Relaxed point defects in SiTe2 (I-4)

Each is one defect in a periodic cell, named by the atoms that it adds and removes. Nearby atoms may have rearranged, and its site needn't be the most stable one. Unless it was free, the lattice is the bulk crystal's, which may come from another functional.

B in place of one Si atom (BSi19Te40, charge +1), relaxed in r2SCAN:
60
Lattice="-9.6374 -9.6374 0 9.6374 -9.6374 0 0 0 15.8571" pbc="T T T"
Te -1.235 -12.413 0
Te 2.775 -10.944 0.042
Te -6.856 -10.714 0.037
Te -1.147 -2.745 0.027
Te -2.708 -8.415 0.073
Te 0.737 -16.859 0.501
Si 7.732 -10.309 1.206
B -7.59 -9.063 1.242
Si 1.843 -8.999 1.325
Si -1.768 -10.351 1.372
Te 0.04 -18.705 2.473
Te -6.071 -7.969 2.476
Te 3.763 -7.937 2.597
Te -3.556 -11.492 2.753
Te 6.368 -11.46 2.972
Te 0.059 -9.66 2.967
Si -4.84 -9.665 3.915
Si 4.896 -9.666 4.035
Te 4.75 -14.435 4.975
Te 4.781 -4.797 5.005
Te -3.057 -8.376 5.138
Te -6.634 -10.793 5.277
Te 3.034 -10.821 5.25
Te 6.655 -8.402 5.312
Si 4.106 -12.652 6.628
Si -5.527 -12.634 6.631
Si -4.139 -6.596 6.571
Si 5.531 -6.561 6.637
Te -3.577 -11.67 7.903
Te 6.062 -11.717 7.899
Te -6.073 -7.56 7.857
Te 3.618 -7.561 7.919
Te -2.075 -6.072 7.939
Te -2.032 -15.639 7.973
Te 2.053 -13.193 7.999
Te 2.064 -3.57 8.005
Si 3.016 -15.152 9.244
Si -3.012 -13.725 9.267
Si 3.041 -5.507 9.276
Si -3.019 -4.148 9.25
Te 1.164 -16.277 10.565
Te 1.239 -6.632 10.649
Te -1.191 -3.048 10.618
Te -1.22 -12.638 10.694
Te -4.801 -14.427 10.887
Te -4.819 -4.843 10.868
Si 0.006 -14.484 11.889
Si 0.015 -4.839 11.914
Te 0.045 -9.694 12.938
Te -9.557 -9.63 12.905
Te -1.825 -15.628 13.234
Te -1.779 -6.049 13.204
Te 1.829 -3.625 13.205
Te 1.808 -13.402 13.27
Si -0.944 -17.63 14.461
Si -0.656 -7.883 14.544
Si 0.712 -11.509 14.552
Si 0.764 -1.785 14.554
Te 6.575 -8.532 15.725
Te 1.298 -6.939 15.818

B in place of one Si atom (BSi19Te40, atomic moments summing to 0.6 μB), relaxed in r2SCAN:
60
Lattice="-9.6374 -9.6374 0 9.6374 -9.6374 0 0 0 15.8571" pbc="T T T"
Te 2.782 -10.929 0.048
Te -1.158 -2.754 0.033
Te -6.887 -10.695 0.063
Te -2.725 -8.406 0.079
Te 0.997 -16.754 0.295
B -7.736 -9.025 1.24
Si 7.866 -10.301 1.303
Si 1.845 -8.983 1.331
Si -1.779 -10.355 1.357
Te -6.097 -7.983 2.438
Te 0.152 -18.927 2.669
Te 3.706 -7.89 2.651
Te -3.557 -11.49 2.752
Te 6.236 -11.456 2.857
Te 0.048 -9.666 2.951
Si -4.885 -9.657 3.875
Si 4.89 -9.654 4.005
Te 4.724 -14.446 4.969
Te 4.785 -4.806 5
Te -3.093 -8.403 5.14
Te -6.662 -10.826 5.235
Te 3.05 -10.797 5.282
Te 6.663 -8.408 5.284
Si 4.108 -12.657 6.624
Si -5.535 -12.632 6.609
Si -4.169 -6.611 6.558
Si 5.529 -6.584 6.617
Te -3.588 -11.677 7.893
Te 6.063 -11.732 7.905
Te -6.099 -7.564 7.86
Te 3.607 -7.559 7.91
Te -2.094 -6.087 7.917
Te -2.051 -15.647 7.969
Te 2.056 -13.188 8.007
Te 2.06 -3.57 7.987
Si -3.019 -4.166 9.249
Si 3 -15.158 9.252
Si -3.027 -13.73 9.264
Si 3.031 -5.503 9.269
Te 1.169 -16.279 10.598
Te 1.215 -6.62 10.629
Te -1.205 -3.055 10.622
Te -1.215 -12.656 10.666
Te -4.812 -14.437 10.885
Te -4.816 -4.871 10.864
Si -0.002 -14.482 11.915
Si 0.023 -4.826 11.933
Te 0.03 -9.67 12.947
Te 0.016 -0.023 12.921
Te 1.819 -13.322 13.206
Te -1.781 -6.038 13.211
Te 1.834 -3.626 13.216
Te -1.795 -15.646 13.259
Si -0.799 -17.581 14.544
Si 0.718 -11.485 14.553
Si -0.667 -7.867 14.562
Si 0.762 -1.783 14.577
Te -1.234 -12.409 15.838
Te 6.719 -8.524 15.802
Te 1.292 -6.923 15.826

B in place of one Si atom (BSi19Te40, charge -1), loosely relaxed in r2SCAN:
60
Lattice="-9.6374 -9.6374 0 9.6374 -9.6374 0 0 0 15.8571" pbc="T T T"
Te 1.305 -16.71 0.033
Te -2.775 -8.386 0.048
Te 6.877 -8.432 0.012
Te 2.767 -10.884 0.05
Te -6.976 -10.695 0.147
Si -1.816 -10.335 1.317
B -7.872 -8.951 1.285
Si 1.797 -8.942 1.316
Si 7.92 -10.302 1.35
Te -6.199 -7.946 2.504
Te -3.601 -11.455 2.708
Te 6.074 -11.423 2.698
Te 3.609 -7.837 2.686
Te -9.478 -9.522 2.795
Te -0.01 -9.625 2.924
Si -4.948 -9.638 3.855
Si 4.854 -9.632 3.953
Te 4.764 -14.466 4.961
Te 4.821 -4.832 4.995
Te -6.678 -10.91 5.193
Te -3.134 -8.466 5.185
Te 6.65 -8.415 5.232
Te 3.044 -10.805 5.261
Si -5.521 -12.661 6.596
Si 4.128 -12.662 6.592
Si -4.159 -6.622 6.568
Si 5.521 -6.624 6.611
Te -3.57 -11.709 7.875
Te 6.075 -11.719 7.878
Te -6.079 -7.566 7.885
Te 3.583 -7.579 7.904
Te -2.086 -6.092 7.933
Te -2.061 -15.703 7.975
Te 2.072 -13.202 7.969
Te 2.071 -3.577 7.979
Si -3.01 -4.146 9.237
Si 3.012 -15.15 9.253
Si -3.023 -13.763 9.25
Si 3.038 -5.508 9.26
Te 1.21 -16.264 10.632
Te -1.193 -12.671 10.61
Te 1.194 -6.584 10.613
Te -1.219 -3.02 10.625
Te -4.803 -14.461 10.885
Te -4.808 -4.835 10.858
Si 0.01 -14.463 11.923
Si 0.027 -4.782 11.941
Te 9.585 -9.66 12.913
Te 0.001 -9.632 12.939
Te 1.817 -13.219 13.159
Te -1.797 -6.017 13.178
Te 1.821 -3.598 13.238
Te -1.762 -15.634 13.255
Si -0.651 -17.498 14.58
Si 0.7 -11.432 14.553
Si -0.705 -7.836 14.556
Si 0.722 -1.748 14.592
Te -1.243 -12.398 15.821
Te 1.251 -6.879 15.815
Te -1.251 -2.736 15.812
